Relaxed structures from a DFT study of a Si dangling bond (backed by three O) near the interface of SiO2 on Si(001) (model 3)

They can include metastable forms and reference structures, such as a clean host or a free molecule. Learned potentials proposed many of the starting structures, and made any amorphous part.

A reaction's end (H7O69Si133, net moment 1 μB), relaxed in r2SCAN:
209
Lattice="10.8886 0 0 0 10.8886 0 0.5359 0.1607 30.0152" pbc="T T T"
O 2.815 8.186 0.144
O 8.324 2.698 0.237
Si 4.403 4.104 0.626
Si 1.659 7.095 0.596
Si 3.936 9.307 0.618
Si 1.29 1.281 0.709
Si 9.138 9.096 0.746
Si 7.251 1.557 0.765
Si 9.437 3.769 0.822
Si 7.453 7.372 0.763
Si 2.821 5.406 1.841
Si 5.579 8.204 1.938
Si 2.835 0.029 1.961
Si 5.679 2.767 2.049
Si 8.328 5.513 1.96
Si 0.094 8.202 1.961
Si 8.299 10.842 2.095
Si 0.047 2.614 2.168
Si 4.231 1.381 3.322
Si 1.492 4.082 3.316
Si 4.223 6.757 3.257
Si 1.46 9.563 3.339
Si 6.988 4.159 3.393
Si 9.718 6.785 3.371
Si 6.841 9.56 3.406
Si 9.633 1.263 3.514
Si 2.855 8.149 4.631
Si 2.859 2.734 4.687
Si 0.166 5.429 4.732
Si 5.561 5.464 4.717
Si 8.283 8.162 4.686
Si 5.534 0.037 4.762
Si 8.296 2.734 4.755
Si 0.149 10.842 4.81
Si 1.507 1.371 6.087
Si 6.918 1.389 6.107
Si 4.213 4.09 6.072
Si 9.684 4.072 6.096
Si 1.523 6.811 6.062
Si 6.933 6.819 6.078
Si 4.176 9.513 6.059
Si 9.634 9.491 6.106
Si 8.301 5.438 7.425
Si 2.866 5.453 7.444
Si 0.133 8.14 7.433
Si 5.562 8.181 7.433
Si 2.841 10.88 7.438
Si 8.289 10.894 7.448
Si 0.143 2.712 7.462
Si 5.565 2.744 7.452
Si 4.202 1.369 8.782
Si 9.655 1.356 8.826
Si 1.509 4.077 8.803
Si 6.946 4.091 8.809
Si 4.223 6.815 8.819
Si 9.67 6.78 8.791
Si 1.474 9.52 8.798
Si 6.913 9.545 8.805
Si 8.289 8.148 10.116
Si 2.873 2.722 10.167
Si 8.291 2.727 10.189
Si 11.027 5.419 10.154
Si 5.597 5.451 10.172
Si 2.842 8.18 10.171
Si 5.548 10.926 10.152
Si 11.018 10.871 10.176
Si 1.518 1.35 11.516
Si 6.878 1.393 11.543
Si 4.247 4.083 11.536
Si 9.678 4.083 11.545
Si 1.502 6.767 11.514
Si 6.964 6.81 11.531
Si 9.624 9.489 11.49
Si 4.191 9.583 11.521
Si 10.96 8.081 12.828
Si 5.581 8.218 12.814
Si 8.214 10.838 12.807
Si 11.06 2.703 12.862
Si 2.908 5.446 12.89
Si 8.324 5.449 12.92
Si 2.852 10.92 12.947
Si 5.566 2.769 12.985
Si 9.598 1.306 14.068
Si 1.431 9.428 14.125
Si 1.564 4.051 14.23
Si 4.282 6.887 14.203
Si 6.971 4.154 14.344
Si 9.665 6.786 14.332
Si 6.889 9.52 14.255
Si 4.205 1.406 14.38
Si 10.886 10.745 15.385
Si 8.381 2.671 15.534
Si 2.815 8.17 15.519
Si 11.103 5.385 15.596
Si 8.267 8.192 15.643
Si 5.767 5.755 15.651
Si 5.584 10.899 15.677
Si 3.05 2.97 15.759
O 1.072 0.882 16.085
Si 10.115 3.638 16.788
Si 7.269 1.146 16.927
Si 4.22 4.627 16.868
Si 1.793 6.56 16.893
Si 4.002 9.628 16.888
Si 9.409 9.755 16.911
Si 0.828 1.996 17.236
O 2.342 2.597 17.252
Si 6.914 7.129 17.252
O 3.016 5.606 17.429
O 8.35 10.904 17.441
H 3.093 10.56 17.613
O 5.014 4.004 18.145
O 6.752 1.99 18.227
H 9.715 4.012 18.157
O 1.078 7.209 18.205
O 9.994 8.994 18.244
Si 5.377 8.532 18.38
O 11.202 1.187 18.541
Si 6.313 3.402 18.884
O 7.558 4.452 18.901
O 9.562 6.432 18.945
Si 10.62 7.671 18.957
Si 7.985 6.019 19.124
O 5.993 9.809 19.236
O 4.767 7.508 19.522
Si 10.923 1.209 20.13
O 5.85 3.121 20.39
O 9.333 1.147 20.493
O 11.044 8.104 20.458
O 0.672 2.579 20.668
O 7.718 6.318 20.714
Si 5.659 10.386 20.721
O 0.707 10.75 20.747
O 4.678 0.779 20.756
O 3.261 2.939 21.015
Si 4.56 7.653 21.129
Si 4.727 2.328 21.23
O 1.595 4.943 21.39
Si 10.943 9.415 21.401
O 7.046 10.865 21.372
O 3.035 7.247 21.477
O 4.921 9.186 21.534
Si 8.603 0.23 21.626
Si 1.785 3.324 21.562
O 9.364 9.69 21.659
O 5.513 6.662 21.969
Si 7.011 6.099 22.163
Si 2.332 6.051 22.309
O 6.996 4.54 22.628
O 5.227 2.506 22.764
O 0.803 9.146 22.8
O 8.755 0.958 23.052
O 1.518 2.808 23.067
O 3.478 5.227 23.104
O 1.342 6.664 23.422
O 7.708 6.952 23.353
Si 6.218 3.488 23.596
H 1.983 3.204 23.811
Si 0.667 8.029 23.957
O 10.018 7.718 24.247
O 7.22 2.554 24.45
H 4.089 1.062 24.504
Si 8.099 1.195 24.501
Si 3.926 5.105 24.642
O 5.348 4.35 24.656
Si 8.578 7.2 24.695
O 7.191 10.789 24.911
H 3.704 0.679 25.014
O 2.756 4.194 25.308
O 4.05 6.562 25.316
O 1.353 8.553 25.309
O 9.325 1.414 25.531
O 8.713 5.796 25.51
O 7.954 8.35 25.66
O 5.437 8.819 25.719
Si 6.885 9.544 25.913
O 0.764 2.677 26.152
Si 4.55 7.643 26.416
Si 2.138 9.404 26.447
Si 10.164 2.222 26.642
Si 2.042 3.554 26.608
O 9.363 3.597 26.98
Si 8.973 5.175 26.984
O 3.254 8.369 27.074
O 3.122 2.603 27.338
O 5.299 4.134 27.414
O 6.937 10.168 27.415
O 5.414 6.815 27.519
O 1.637 4.772 27.581
O 1.08 9.924 27.568
O 5.38 1.429 27.734
O 10.189 6.019 27.677
O 7.612 5.344 27.834
O 10.364 1.185 27.879
Si 4.575 2.801 28.01
Si 6.028 5.427 28.095
Si 6.158 0.213 28.484
Si 0.581 5.518 28.546
Si 11.018 10.759 28.581
O 9.901 9.744 29.185
O 1.376 6.718 29.282
H 7.703 7.299 29.344
O 5.103 10.171 29.292
O 7.217 0.91 29.48
O 4.422 3.096 29.598
O 10.909 4.439 29.602
H 2.344 2.38 29.726
O 5.763 5.347 29.7
O 0.958 0.325 29.889

A reaction's end (H7O69Si133, net moment 1 μB), relaxed in r2SCAN:
209
Lattice="10.8886 0 0 0 10.8886 0 0.5359 0.1607 30.0152" pbc="T T T"
O 2.816 8.185 0.143
O 8.324 2.698 0.236
Si 4.404 4.103 0.628
Si 1.66 7.094 0.597
Si 3.936 9.307 0.618
Si 1.291 1.28 0.71
Si 9.143 9.094 0.74
Si 7.253 1.556 0.764
Si 9.439 3.768 0.822
Si 7.456 7.372 0.761
Si 2.822 5.405 1.842
Si 5.581 8.203 1.936
Si 2.836 0.028 1.962
Si 5.681 2.766 2.049
Si 8.329 5.513 1.96
Si 0.096 8.201 1.962
Si 8.303 10.839 2.091
Si 0.048 2.612 2.168
Si 4.232 1.38 3.323
Si 1.493 4.081 3.316
Si 4.225 6.757 3.256
Si 1.461 9.562 3.34
Si 6.989 4.158 3.393
Si 9.719 6.784 3.371
Si 6.844 9.56 3.404
Si 9.634 1.261 3.513
Si 2.857 8.148 4.631
Si 2.861 2.733 4.687
Si 0.168 5.428 4.732
Si 5.563 5.464 4.716
Si 8.284 8.161 4.685
Si 5.537 0.036 4.76
Si 8.297 2.733 4.755
Si 0.15 10.841 4.81
Si 1.508 1.37 6.087
Si 6.92 1.388 6.107
Si 4.214 4.09 6.071
Si 9.686 4.07 6.095
Si 1.525 6.81 6.062
Si 6.934 6.818 6.077
Si 4.179 9.512 6.059
Si 9.635 9.49 6.106
Si 8.302 5.437 7.425
Si 2.867 5.452 7.443
Si 0.134 8.139 7.433
Si 5.563 8.18 7.433
Si 2.842 10.879 7.437
Si 8.29 10.893 7.448
Si 0.144 2.711 7.461
Si 5.566 2.743 7.452
Si 4.203 1.368 8.781
Si 9.656 1.355 8.826
Si 1.51 4.076 8.803
Si 6.947 4.09 8.809
Si 4.224 6.815 8.819
Si 9.671 6.779 8.791
Si 1.475 9.519 8.797
Si 6.914 9.544 8.805
Si 8.29 8.147 10.116
Si 2.874 2.722 10.167
Si 8.292 2.727 10.188
Si 11.028 5.418 10.154
Si 5.598 5.45 10.172
Si 2.843 8.179 10.171
Si 5.548 10.926 10.152
Si 11.019 10.871 10.176
Si 1.518 1.349 11.516
Si 6.879 1.393 11.543
Si 4.247 4.083 11.535
Si 9.679 4.082 11.544
Si 1.502 6.767 11.514
Si 6.965 6.809 11.531
Si 9.625 9.489 11.49
Si 4.192 9.582 11.521
Si 10.96 8.081 12.828
Si 5.582 8.217 12.814
Si 8.216 10.837 12.807
Si 11.06 2.703 12.862
Si 2.909 5.446 12.889
Si 8.324 5.448 12.919
Si 2.852 10.919 12.947
Si 5.566 2.769 12.985
Si 9.598 1.306 14.069
Si 1.431 9.428 14.125
Si 1.565 4.051 14.229
Si 4.282 6.886 14.203
Si 6.972 4.154 14.344
Si 9.665 6.786 14.331
Si 6.889 9.52 14.255
Si 4.205 1.405 14.38
Si 10.886 10.745 15.386
Si 8.381 2.67 15.534
Si 2.816 8.17 15.519
Si 11.104 5.385 15.594
Si 8.267 8.191 15.643
Si 5.767 5.755 15.651
Si 5.584 10.898 15.677
Si 3.05 2.969 15.759
O 1.071 0.88 16.09
Si 10.114 3.639 16.787
Si 7.268 1.145 16.928
Si 4.22 4.626 16.868
Si 1.793 6.559 16.892
Si 4.002 9.627 16.889
Si 9.408 9.754 16.91
Si 0.827 1.998 17.237
O 2.342 2.598 17.251
Si 6.914 7.129 17.253
O 3.016 5.605 17.429
O 8.35 10.903 17.441
H 3.093 10.559 17.613
O 5.014 4.003 18.145
O 6.751 1.989 18.228
H 9.715 4.014 18.156
O 1.077 7.207 18.204
O 9.993 8.992 18.243
Si 5.378 8.531 18.382
O 11.2 1.194 18.545
Si 6.312 3.401 18.884
O 7.557 4.449 18.901
O 9.561 6.43 18.945
Si 10.619 7.669 18.955
Si 7.984 6.016 19.125
O 5.992 9.81 19.239
O 4.768 7.507 19.525
Si 10.92 1.212 20.133
O 5.849 3.12 20.391
O 9.33 1.15 20.495
O 11.042 8.102 20.456
O 0.668 2.579 20.679
O 7.716 6.314 20.715
Si 5.655 10.388 20.722
O 0.703 10.75 20.745
O 4.674 0.78 20.756
O 3.26 2.944 21.012
Si 4.56 7.654 21.131
Si 4.724 2.329 21.231
O 1.591 4.943 21.403
Si 10.939 9.414 21.398
O 7.041 10.869 21.375
O 3.035 7.246 21.479
O 4.917 9.188 21.536
Si 8.6 0.23 21.626
Si 1.785 3.324 21.568
O 9.358 9.689 21.653
O 5.515 6.667 21.974
Si 7.012 6.097 22.165
Si 2.333 6.053 22.317
O 6.991 4.539 22.63
O 5.221 2.506 22.765
O 0.797 9.147 22.796
O 8.757 0.952 23.055
O 1.53 2.802 23.073
O 3.481 5.229 23.109
O 1.349 6.672 23.433
O 7.716 6.95 23.352
Si 6.213 3.485 23.597
H 1.992 3.206 23.815
Si 0.67 8.037 23.961
O 10.023 7.719 24.256
O 7.219 2.551 24.448
Si 8.097 1.192 24.502
Si 3.927 5.103 24.647
O 5.349 4.349 24.661
Si 8.581 7.198 24.696
O 7.188 10.786 24.911
H 4.225 1.132 24.955
O 2.756 4.188 25.308
O 4.046 6.558 25.326
O 1.357 8.582 25.3
O 9.322 1.412 25.534
O 8.716 5.793 25.511
O 7.953 8.347 25.661
O 5.436 8.816 25.718
H 2.827 10.572 25.848
Si 6.884 9.54 25.914
O 0.761 2.675 26.154
Si 4.545 7.645 26.421
Si 2.145 9.413 26.44
Si 10.161 2.22 26.646
Si 2.039 3.552 26.61
O 9.36 3.595 26.984
Si 8.971 5.174 26.986
O 3.252 8.382 27.065
O 3.119 2.602 27.341
O 5.293 4.137 27.416
O 6.935 10.166 27.415
O 5.407 6.819 27.528
O 1.635 4.773 27.579
O 1.1 9.947 27.559
O 5.38 1.431 27.735
O 10.186 6.018 27.681
O 7.608 5.345 27.831
O 10.362 1.183 27.882
Si 4.573 2.803 28.011
Si 6.024 5.429 28.097
Si 6.158 0.213 28.484
Si 0.58 5.518 28.547
Si 11.028 10.757 28.576
O 9.916 9.734 29.178
O 1.377 6.718 29.282
H 7.705 7.296 29.342
O 5.101 10.173 29.291
O 7.218 0.909 29.479
O 4.423 3.095 29.6
O 10.912 4.437 29.603
H 2.346 2.38 29.728
O 5.764 5.346 29.702
O 0.96 0.324 29.889

A reaction's end (H7O69Si133, net moment 1 μB), relaxed in HSE06:
209
Lattice="10.8886 0 0 0 10.8886 0 0.5359 0.1607 30.0152" pbc="T T T"
O 2.824 8.178 0.178
O 8.321 2.699 0.274
Si 4.412 4.11 0.64
Si 1.67 7.087 0.624
Si 3.942 9.301 0.648
Si 1.296 1.27 0.727
Si 7.252 1.555 0.79
Si 7.466 7.372 0.802
Si 9.15 9.098 0.773
Si 9.437 3.767 0.852
Si 2.836 5.407 1.867
Si 2.831 0.016 1.987
Si 8.332 5.509 1.994
Si 0.1 8.196 1.984
Si 5.586 8.201 1.965
Si 5.677 2.764 2.065
Si 8.303 10.84 2.117
Si 0.053 2.606 2.184
Si 4.23 1.377 3.337
Si 1.498 4.077 3.329
Si 4.23 6.756 3.281
Si 6.985 4.154 3.412
Si 9.724 6.783 3.392
Si 1.461 9.554 3.363
Si 6.846 9.559 3.425
Si 9.638 1.261 3.532
Si 2.859 8.145 4.649
Si 2.862 2.73 4.7
Si 0.174 5.424 4.744
Si 5.564 5.461 4.735
Si 8.286 8.16 4.699
Si 5.535 0.037 4.774
Si 8.297 2.731 4.767
Si 0.15 10.839 4.825
Si 1.508 1.369 6.097
Si 6.92 1.387 6.116
Si 4.213 4.087 6.082
Si 9.687 4.07 6.102
Si 1.527 6.806 6.073
Si 6.936 6.817 6.089
Si 4.179 9.512 6.069
Si 9.634 9.488 6.116
Si 8.304 5.436 7.429
Si 0.135 8.137 7.436
Si 5.564 8.18 7.438
Si 2.843 10.878 7.443
Si 0.143 2.71 7.466
Si 5.567 2.742 7.457
Si 2.868 5.45 7.451
Si 8.289 10.892 7.453
Si 4.203 1.367 8.781
Si 9.654 1.355 8.827
Si 1.509 4.075 8.805
Si 6.948 4.089 8.808
Si 4.223 6.815 8.821
Si 9.671 6.779 8.791
Si 1.474 9.518 8.797
Si 6.913 9.544 8.806
Si 8.29 8.147 10.111
Si 5.548 10.926 10.149
Si 2.874 2.721 10.161
Si 8.29 2.725 10.185
Si 5.599 5.45 10.167
Si 11.028 5.42 10.15
Si 2.841 8.179 10.168
Si 11.018 10.87 10.17
Si 1.518 1.348 11.505
Si 6.877 1.393 11.538
Si 4.247 4.083 11.524
Si 9.676 4.084 11.534
Si 1.501 6.767 11.509
Si 6.963 6.811 11.521
Si 9.624 9.489 11.481
Si 4.189 9.584 11.511
Si 11.058 2.704 12.842
Si 10.959 8.084 12.818
Si 5.577 8.217 12.798
Si 8.214 10.834 12.795
Si 2.91 5.445 12.876
Si 8.321 5.449 12.904
Si 2.85 10.92 12.934
Si 5.562 2.769 12.973
Si 9.6 1.308 14.046
Si 1.431 9.433 14.114
Si 1.561 4.05 14.205
Si 4.28 6.888 14.187
Si 6.883 9.518 14.238
Si 6.966 4.158 14.325
Si 9.657 6.789 14.313
Si 4.199 1.405 14.365
Si 10.878 10.747 15.367
Si 8.378 2.672 15.5
Si 2.817 8.171 15.502
Si 11.102 5.387 15.559
Si 5.762 5.757 15.634
Si 8.248 8.182 15.625
Si 3.036 2.968 15.737
Si 5.581 10.897 15.655
O 1.05 0.867 16.102
Si 10.107 3.646 16.747
Si 4.211 4.625 16.84
Si 7.266 1.151 16.896
Si 1.787 6.556 16.864
Si 4.006 9.625 16.871
Si 9.391 9.75 16.875
Si 0.813 2.007 17.224
O 2.327 2.601 17.224
Si 6.905 7.124 17.246
O 3.008 5.604 17.396
O 8.343 10.905 17.402
H 3.096 10.558 17.589
O 5.015 4.006 18.111
H 9.694 4.04 18.105
O 6.752 2.003 18.189
O 1.06 7.199 18.169
O 9.987 8.986 18.198
Si 5.373 8.533 18.375
O 11.183 1.242 18.55
Si 6.306 3.405 18.857
O 7.549 4.454 18.89
O 9.552 6.441 18.939
Si 10.612 7.676 18.926
Si 7.981 6.016 19.12
O 5.984 9.812 19.227
O 4.771 7.516 19.523
Si 10.915 1.239 20.137
O 5.831 3.119 20.357
O 11.049 8.13 20.414
O 9.33 1.175 20.512
O 4.673 0.781 20.742
O 0.664 2.599 20.691
O 7.72 6.303 20.711
Si 5.655 10.392 20.708
O 0.698 10.771 20.729
O 3.253 2.939 21.021
Si 4.571 7.663 21.129
Si 4.721 2.329 21.213
O 1.604 4.953 21.409
Si 10.937 9.43 21.367
O 7.043 10.874 21.352
O 3.052 7.248 21.481
O 4.921 9.198 21.528
Si 8.598 0.233 21.62
Si 1.785 3.335 21.578
O 9.357 9.695 21.617
O 5.537 6.691 21.974
Si 7.024 6.103 22.165
Si 2.34 6.066 22.32
O 6.979 4.548 22.632
O 5.232 2.503 22.74
O 0.784 9.157 22.769
O 8.746 0.919 23.064
O 1.521 2.82 23.08
O 3.478 5.247 23.125
O 1.346 6.695 23.418
O 7.745 6.939 23.352
Si 6.209 3.481 23.585
H 1.974 3.223 23.825
Si 0.671 8.061 23.944
H 4.029 0.9 24.329
O 10.031 7.746 24.268
O 7.218 2.547 24.426
Si 8.095 1.192 24.506
O 5.33 4.317 24.657
Si 3.926 5.1 24.657
Si 8.595 7.21 24.701
H 3.638 0.538 24.853
O 7.186 10.799 24.946
O 2.744 4.207 25.325
O 4.079 6.549 25.336
O 1.376 8.613 25.272
O 9.324 1.435 25.524
O 8.742 5.816 25.528
O 7.949 8.357 25.654
O 5.439 8.816 25.752
Si 6.883 9.546 25.935
O 0.769 2.675 26.173
Si 4.552 7.635 26.436
Si 2.143 9.413 26.453
Si 10.164 2.224 26.645
Si 2.044 3.555 26.625
O 9.371 3.603 26.985
Si 8.986 5.182 26.997
O 3.241 8.353 27.068
O 3.137 2.614 27.343
O 5.325 4.126 27.433
O 6.93 10.166 27.439
O 5.406 6.808 27.546
O 1.634 4.757 27.611
O 1.068 9.914 27.566
O 10.2 6.014 27.705
O 5.377 1.427 27.773
O 7.621 5.358 27.835
O 10.354 1.171 27.869
Si 4.583 2.807 28.028
Si 6.039 5.426 28.111
Si 6.16 0.211 28.514
Si 0.586 5.51 28.576
Si 11.019 10.757 28.583
O 9.915 9.745 29.214
O 1.39 6.699 29.316
O 5.114 10.17 29.33
H 7.721 7.288 29.386
O 7.219 0.908 29.506
O 4.414 3.118 29.609
O 10.904 4.443 29.635
O 5.783 5.341 29.715
H 2.386 2.374 29.772
O 0.971 0.341 29.873

A reaction's end (H7O69Si133, net moment 1 μB), relaxed in HSE06:
209
Lattice="10.8886 0 0 0 10.8886 0 0.5359 0.1607 30.0152" pbc="T T T"
O 2.83 8.182 0.184
O 8.326 2.703 0.28
Si 4.417 4.112 0.647
Si 1.676 7.09 0.631
Si 1.301 1.272 0.734
Si 3.947 9.304 0.654
Si 7.258 1.558 0.796
Si 7.473 7.375 0.807
Si 9.159 9.1 0.774
Si 9.443 3.769 0.86
Si 2.841 5.41 1.874
Si 2.837 0.019 1.994
Si 8.337 5.513 2
Si 0.106 8.198 1.99
Si 5.593 8.204 1.97
Si 5.682 2.766 2.072
Si 8.311 10.842 2.12
Si 0.059 2.608 2.191
Si 4.235 1.379 3.344
Si 1.504 4.08 3.336
Si 4.236 6.76 3.287
Si 6.99 4.157 3.418
Si 9.729 6.785 3.399
Si 1.467 9.557 3.37
Si 6.853 9.563 3.43
Si 9.643 1.263 3.537
Si 2.867 2.733 4.707
Si 5.57 5.464 4.741
Si 2.865 8.147 4.654
Si 8.291 8.163 4.705
Si 5.542 0.039 4.779
Si 8.303 2.734 4.772
Si 0.179 5.427 4.75
Si 0.155 10.842 4.832
Si 1.514 1.372 6.103
Si 6.925 1.39 6.122
Si 4.219 4.09 6.088
Si 9.692 4.072 6.108
Si 1.532 6.809 6.079
Si 6.941 6.82 6.095
Si 4.185 9.515 6.075
Si 9.64 9.492 6.123
Si 8.309 5.439 7.435
Si 0.14 8.14 7.443
Si 5.569 8.183 7.444
Si 2.849 10.881 7.448
Si 0.148 2.713 7.472
Si 5.572 2.745 7.463
Si 2.873 5.453 7.457
Si 8.295 10.895 7.459
Si 4.209 1.371 8.788
Si 9.659 1.358 8.833
Si 1.514 4.079 8.811
Si 6.953 4.092 8.814
Si 4.229 6.818 8.827
Si 9.676 6.782 8.797
Si 1.479 9.521 8.803
Si 6.918 9.548 8.813
Si 8.295 8.15 10.117
Si 2.879 2.724 10.168
Si 8.295 2.728 10.191
Si 11.033 5.423 10.157
Si 5.604 5.453 10.173
Si 2.846 8.182 10.174
Si 5.553 10.929 10.156
Si 11.023 10.873 10.176
Si 1.522 1.351 11.511
Si 6.882 1.396 11.545
Si 4.252 4.086 11.531
Si 9.68 4.087 11.54
Si 1.506 6.771 11.515
Si 6.968 6.814 11.527
Si 9.629 9.492 11.487
Si 4.193 9.587 11.517
Si 11.063 2.707 12.848
Si 10.963 8.088 12.824
Si 5.582 8.22 12.804
Si 8.22 10.838 12.802
Si 2.915 5.449 12.882
Si 8.325 5.452 12.91
Si 2.855 10.923 12.94
Si 5.566 2.773 12.979
Si 9.605 1.312 14.054
Si 1.435 9.437 14.121
Si 1.565 4.053 14.21
Si 4.285 6.891 14.194
Si 6.886 9.522 14.244
Si 6.97 4.162 14.331
Si 9.662 6.792 14.318
Si 4.204 1.408 14.371
Si 10.882 10.75 15.375
Si 8.381 2.675 15.508
Si 2.821 8.174 15.509
Si 11.107 5.391 15.564
Si 5.767 5.761 15.641
Si 8.251 8.185 15.631
Si 3.041 2.972 15.742
Si 5.585 10.901 15.663
O 1.053 0.868 16.114
Si 10.111 3.651 16.752
Si 4.215 4.628 16.846
Si 7.269 1.154 16.905
Si 1.791 6.559 16.87
Si 4.011 9.627 16.879
Si 9.394 9.752 16.88
Si 0.816 2.013 17.232
O 2.331 2.606 17.229
Si 6.909 7.127 17.253
O 3.012 5.607 17.403
O 8.347 10.909 17.409
H 3.101 10.56 17.597
O 5.018 4.008 18.118
H 9.699 4.045 18.11
O 6.754 2.005 18.198
O 1.063 7.202 18.175
O 9.989 8.988 18.202
Si 5.38 8.536 18.383
O 11.187 1.256 18.561
Si 6.308 3.407 18.866
O 7.553 4.455 18.896
O 9.555 6.442 18.945
Si 10.615 7.678 18.93
Si 7.984 6.017 19.127
O 5.99 9.818 19.232
O 4.782 7.52 19.533
Si 10.917 1.249 20.148
O 5.833 3.125 20.367
O 11.051 8.134 20.417
O 9.332 1.187 20.522
O 4.674 0.789 20.741
O 0.668 2.606 20.708
O 7.725 6.302 20.719
Si 5.659 10.402 20.711
O 0.698 10.777 20.735
O 3.256 2.948 21.033
Si 4.581 7.67 21.139
Si 4.723 2.334 21.223
O 1.607 4.963 21.428
Si 10.934 9.435 21.369
O 7.043 10.888 21.357
O 3.062 7.254 21.49
O 4.927 9.207 21.533
Si 8.599 0.24 21.625
Si 1.789 3.344 21.592
O 9.353 9.7 21.613
O 5.548 6.705 21.989
Si 7.033 6.107 22.176
Si 2.349 6.077 22.334
O 6.979 4.553 22.644
O 5.234 2.504 22.75
O 0.777 9.163 22.771
O 8.751 0.917 23.074
O 1.529 2.83 23.096
O 3.487 5.254 23.135
H 3.196 0.178 23.437
O 1.364 6.712 23.437
O 7.766 6.941 23.357
Si 6.21 3.482 23.595
H 1.97 3.248 23.839
Si 0.683 8.078 23.957
O 10.048 7.75 24.296
O 7.223 2.549 24.434
Si 8.099 1.193 24.514
O 5.331 4.315 24.669
Si 3.931 5.103 24.668
Si 8.607 7.213 24.712
O 7.187 10.802 24.954
O 2.744 4.212 25.331
O 4.083 6.55 25.35
O 1.396 8.658 25.265
O 9.328 1.437 25.534
O 8.748 5.817 25.536
O 7.954 8.359 25.661
O 5.444 8.817 25.759
Si 6.888 9.547 25.943
H 2.865 10.605 25.935
O 0.773 2.678 26.183
Si 4.553 7.641 26.448
Si 2.16 9.431 26.458
Si 2.047 3.559 26.633
Si 10.167 2.225 26.656
O 9.373 3.604 26.997
Si 8.99 5.184 27.006
O 3.245 8.367 27.067
O 3.144 2.616 27.344
O 5.329 4.133 27.441
O 6.935 10.167 27.447
O 1.64 4.76 27.621
O 5.406 6.814 27.56
O 1.091 9.931 27.569
O 10.205 6.015 27.713
O 5.383 1.431 27.777
O 7.624 5.364 27.842
O 10.359 1.17 27.877
Si 4.589 2.812 28.034
Si 6.043 5.432 28.12
Si 6.165 0.215 28.52
Si 0.591 5.512 28.585
Si 11.032 10.755 28.586
O 9.93 9.739 29.215
O 1.395 6.702 29.323
O 5.117 10.177 29.335
H 7.726 7.29 29.391
O 7.224 0.913 29.512
O 4.418 3.121 29.614
O 10.911 4.445 29.643
O 5.789 5.343 29.724
H 2.391 2.374 29.775
O 0.975 0.341 29.882
